Relaxed surfaces of CuAlMg3Te5 (P21)

Miller indices refer to the conventional cell with roughly a = 11.7 Å, b = 7.3 Å, c = 7.7 Å, beta = 109.1°. A slab's termination, or an adsorbate's site, needn't be the most stable one. Unless it was free, the lattice is the bulk crystal's, which may come from another functional.

A (100) slab (2 Al, 2 Cu, 6 Mg and 10 Te atoms), relaxed in r2SCAN+rVV10 with the first 4 atoms held:
20
Lattice="7.2517 0 0 0 7.6766 0 0 0 23.3509" pbc="T T F"
Al 0.003 2.6 11.522
Cu 3.635 5.077 11.492
Te 2.627 2.694 11.583
Te 6.22 5.002 11.584
Te 6.274 5.159 6.974
Te 2.612 2.726 7.054
Al 3.905 4.769 7.805
Cu 0.242 3.129 7.866
Mg 3.599 1.416 9.288
Mg 7.211 6.302 9.301
Te 6.418 1.361 9.373
Te 2.768 6.415 9.424
Te 2.778 6.324 13.603
Te 6.369 1.378 13.697
Mg 0.02 6.358 13.838
Mg 3.499 1.294 13.865
Mg 3.961 4.739 15.492
Mg 0.377 3.057 15.567
Te 2.88 2.38 16.316
Te 6.473 5.391 16.29
